Relaxed structures: I4/mcm TiSb2(101) on Fm-3m TiC(100)

4 cells of TiSb2(101) on 12 of TiC(100), with [10-1] along [010]; the film is strained by −2.1% and −2.8% in the plane and +2.3% along its normal. The learned potential PET-MAD placed the film on the substrate, for up to three pairs of terminations. DFT then relaxed up to 6 Å on each side of the interface, with the rest of the substrate held and the rest of the film rigid, and the same atoms of each slab alone.

The interface (72 C, 48 Sb and 96 Ti atoms), relaxed in r2SCAN+rVV10:
216
Lattice="-6.1178 6.1178 0 -9.1767 -9.1767 0 0 0 38.4" pbc="T T F"
C -9.178 -6.118 6.704
C -6.119 -6.118 6.704
C -12.236 -3.059 6.704
C -9.178 -3.059 6.704
C -6.119 -3.059 6.704
C -3.06 -3.059 6.704
C -9.178 0 6.704
C -6.119 0 6.704
C -3.06 0 6.704
C -0.001 0 6.704
C -6.119 3.059 6.704
C -3.06 3.059 6.704
Ti -7.649 -7.647 6.804
Ti -10.708 -4.588 6.804
Ti -7.649 -4.588 6.804
Ti -4.59 -4.588 6.804
Ti -10.708 -1.529 6.804
Ti -7.649 -1.529 6.804
Ti -4.59 -1.529 6.804
Ti -1.531 -1.529 6.804
Ti -7.649 1.53 6.804
Ti -4.59 1.53 6.804
Ti -1.531 1.53 6.804
Ti -4.59 4.589 6.804
C -7.649 -7.648 8.877
Ti -9.178 -6.116 8.893
Ti -6.119 -6.116 8.893
C -10.708 -4.589 8.877
C -7.649 -4.589 8.877
C -4.59 -4.589 8.877
Ti -12.237 -3.057 8.893
Ti -9.178 -3.057 8.893
Ti -6.119 -3.057 8.893
Ti -3.06 -3.057 8.893
C -10.708 -1.53 8.877
C -7.649 -1.53 8.877
C -4.59 -1.53 8.877
C -1.531 -1.53 8.877
Ti -9.178 0.002 8.893
Ti -6.119 0.002 8.893
Ti -3.06 0.002 8.893
Ti -0.001 0.002 8.893
C -7.649 1.529 8.877
C -4.59 1.529 8.877
C -1.531 1.529 8.877
Ti -6.119 3.061 8.893
Ti -3.06 3.061 8.893
C -4.59 4.588 8.877
Ti -7.648 -7.645 11.038
C -9.177 -6.119 11.03
C -6.118 -6.119 11.03
Ti -10.707 -4.586 11.038
Ti -7.648 -4.586 11.038
Ti -4.589 -4.586 11.038
C -12.236 -3.06 11.03
C -9.177 -3.06 11.03
C -6.118 -3.06 11.03
C -3.059 -3.06 11.03
Ti -10.707 -1.527 11.038
Ti -7.648 -1.527 11.038
Ti -4.589 -1.527 11.038
Ti -1.53 -1.527 11.038
C -9.177 -0.001 11.03
C -6.118 -0.001 11.03
C -3.059 -0.001 11.03
C 0 -0.001 11.03
Ti -7.648 1.532 11.038
Ti -4.589 1.532 11.038
Ti -1.53 1.532 11.038
C -6.118 3.058 11.03
C -3.059 3.058 11.03
Ti -4.589 4.591 11.038
Ti -9.178 -9.173 13.181
C -7.645 -7.641 13.209
Ti -12.232 -6.116 13.186
Ti -9.172 -6.116 13.19
Ti -6.119 -6.12 13.19
C -10.706 -4.587 13.204
C -7.644 -4.59 13.198
Ti -12.233 -3.054 13.185
Ti -9.178 -3.058 13.186
Ti -6.116 -3.06 13.184
C -10.706 -1.527 13.215
C -7.647 -1.528 13.215
C -4.595 -1.528 13.194
C -1.534 -1.531 13.193
Ti -9.176 0 13.193
Ti -6.122 -0.001 13.188
Ti -3.066 0.004 13.185
C -10.704 1.526 13.223
C -7.649 1.526 13.201
C -4.589 1.529 13.207
C -1.532 1.533 13.188
Ti -9.175 3.057 13.185
Ti -6.12 3.054 13.18
C -4.59 4.592 13.197
Ti -10.703 -4.59 15.318
Ti -7.632 -4.593 15.326
Ti -13.77 -1.535 15.328
Ti -10.717 -1.518 15.347
Ti -7.647 -1.534 15.319
Ti -4.58 -1.529 15.322
Ti -1.543 -1.53 15.292
C -0.007 0 15.34
Ti -10.691 1.529 15.316
Ti -7.647 1.533 15.343
Ti -4.591 1.524 15.321
Ti -1.544 1.54 15.322
Ti -4.584 4.579 15.303
C -9.17 -6.116 15.371
C -12.237 -3.057 15.367
C -9.175 -3.054 15.359
C -6.106 -3.066 15.369
C -3.065 -3.058 15.365
C -12.225 -0.001 15.42
C -9.184 0.005 15.422
C -6.118 0 15.387
C -3.074 0.006 15.361
C -6.113 3.057 15.351
C -3.067 3.063 15.371
Ti -9.138 -6.128 17.433
Ti -12.271 -3.085 17.403
Ti -9.159 -3.067 17.384
Ti -6.09 -3.062 17.413
Ti -3.029 -2.984 17.446
Ti -6.118 -0.018 17.448
Ti -3.076 -0.016 17.45
Ti -0.059 -0.028 17.372
C -1.543 1.527 17.418
Ti -6.101 3.105 17.391
Ti -12.243 -6.104 17.457
Ti -6.141 -6.103 17.504
C -7.629 -4.594 17.502
C -4.61 -1.522 17.508
C -1.532 -1.517 17.497
Ti -9.157 0.001 17.5
C -7.63 1.528 17.492
C -4.623 4.607 17.538
C -7.686 -7.686 17.637
C -10.687 -4.597 17.604
C -10.694 -1.514 17.586
C -7.627 -1.543 17.595
C -4.584 1.525 17.693
C -4.568 -4.553 17.842
Ti -10.475 -4.531 19.642
Sb -1.648 1.608 19.576
Sb -7.416 2.136 19.619
Sb -7.612 -2.647 19.743
Ti -14.076 -2.125 19.737
Sb -11.335 -1.878 19.705
Ti -4.653 1.448 19.832
Ti -10.249 1.968 19.884
Sb -4.302 4.28 19.978
Sb -3.684 -1.308 20.142
Sb -8.163 -5.712 20.557
Sb -8.979 -0.309 20.797
Sb -1.161 -0.884 21.814
Sb -5.743 -5.24 21.977
Sb -6.399 0.048 21.972
Sb -11.161 -4.636 22.214
Ti -9.891 -7.212 22.324
Ti -5.396 -2.514 22.325
Ti -6.054 2.821 22.332
Ti -10.688 -1.818 22.437
Sb -13.457 -2.177 22.727
Sb -3.499 1.642 22.694
Sb -8.87 2.447 22.764
Sb -8.133 -2.891 22.951
Sb -3.778 -0.858 24.074
Sb -4.559 4.506 24.098
Sb -8.41 -5.459 24.162
Sb -9.17 -0.04 24.214
Ti -6.571 -1.232 24.65
Ti -11.954 -0.465 24.624
Ti -7.334 4.117 24.607
Ti -11.167 -5.862 24.66
Sb -5.448 -3.819 25.059
Sb -10.801 -3.054 25.059
Sb -0.859 0.77 25.059
Sb -6.213 1.534 25.059
Sb -8.295 -2.75 26.379
Sb -13.648 -1.985 26.379
Sb -3.707 1.839 26.379
Sb -9.06 2.603 26.379
Ti -7.17 -5.324 26.84
Ti -12.524 -4.559 26.84
Ti -2.582 -0.735 26.84
Ti -7.935 0.029 26.84
Sb -9.948 -5.7 27.292
Sb -5.359 -1.111 27.292
Sb -10.712 -0.347 27.292
Sb -6.124 4.242 27.292
Sb -5.69 -3.615 28.594
Sb -11.043 -2.85 28.594
Sb -1.101 0.974 28.594
Sb -6.455 1.738 28.594
Ti -8.46 -3.939 29.032
Ti -13.813 -3.174 29.032
Ti -3.872 0.649 29.032
Ti -9.225 1.414 29.032
Sb -7.29 -6.498 29.643
Sb -2.701 -1.91 29.643
Sb -8.054 -1.145 29.643
Sb -3.466 3.443 29.643
Sb -10.012 -5.511 31.026
Sb -5.424 -0.923 31.026
Sb -10.777 -0.158 31.026
Sb -6.189 4.43 31.026
Ti -9.103 -8.159 31.185
Ti -4.514 -3.571 31.185
Ti -9.867 -2.806 31.185
Ti -5.279 1.782 31.185
Sb -7.333 -3.564 31.776
Sb -12.687 -2.8 31.776
Sb -2.745 1.024 31.776
Sb -8.098 1.789 31.776

The strained slab of I4/mcm TiSb2(101) alone (48 Sb and 24 Ti atoms), relaxed in r2SCAN+rVV10:
72
Lattice="-6.1178 6.1178 0 -9.1767 -9.1767 0 0 0 25.6" pbc="T T F"
Sb -6.295 -2.949 6.682
Sb -11.648 -2.185 6.682
Sb -1.707 1.639 6.682
Sb -7.06 2.404 6.682
Ti -8.378 -8.306 7.347
Ti -3.79 -3.718 7.347
Ti -9.143 -2.953 7.347
Ti -4.555 1.635 7.347
Sb -8.26 -5.605 7.526
Sb -3.671 -1.016 7.526
Sb -9.025 -0.252 7.526
Sb -4.436 4.337 7.526
Sb -5.622 -5.351 8.85
Sb -10.975 -4.586 8.85
Sb -1.034 -0.762 8.85
Sb -6.387 0.003 8.85
Ti -9.862 -7.167 9.494
Ti -5.273 -2.579 9.494
Ti -10.626 -1.814 9.494
Ti -6.038 2.774 9.494
Sb -8.027 -2.898 9.951
Sb -13.38 -2.133 9.951
Sb -3.439 1.691 9.951
Sb -8.792 2.456 9.951
Sb -8.354 -5.402 11.26
Sb -13.707 -4.637 11.26
Sb -3.765 -0.813 11.26
Sb -9.118 -0.048 11.26
Ti -11.129 -5.766 11.716
Ti -6.54 -1.177 11.716
Ti -11.893 -0.413 11.716
Ti -7.305 4.176 11.716
Sb -9.987 -8.358 12.156
Sb -5.398 -3.769 12.156
Sb -10.752 -3.005 12.156
Sb -6.163 1.584 12.156
Sb -8.246 -2.701 13.476
Sb -13.599 -1.936 13.476
Sb -3.657 1.888 13.476
Sb -9.011 2.653 13.476
Ti -7.121 -5.275 13.936
Ti -12.474 -4.51 13.936
Ti -2.533 -0.686 13.936
Ti -7.886 0.079 13.936
Sb -9.898 -5.65 14.388
Sb -5.31 -1.062 14.388
Sb -10.663 -0.298 14.388
Sb -6.074 4.291 14.388
Sb -5.64 -3.565 15.691
Sb -10.993 -2.801 15.691
Sb -1.052 1.023 15.691
Sb -6.405 1.788 15.691
Ti -8.411 -3.89 16.128
Ti -13.764 -3.125 16.128
Ti -3.822 0.699 16.128
Ti -9.176 1.463 16.128
Sb -7.24 -6.449 16.74
Sb -12.593 -5.685 16.74
Sb -2.652 -1.861 16.74
Sb -8.005 -1.096 16.74
Sb -9.963 -5.462 18.123
Sb -5.375 -0.874 18.123
Sb -10.728 -0.109 18.123
Sb -6.14 4.479 18.123
Ti -9.053 -8.11 18.282
Ti -4.465 -3.522 18.282
Ti -9.818 -2.757 18.282
Ti -5.23 1.831 18.282
Sb -7.284 -3.515 18.873
Sb -12.637 -2.751 18.873
Sb -2.696 1.073 18.873
Sb -8.049 1.838 18.873
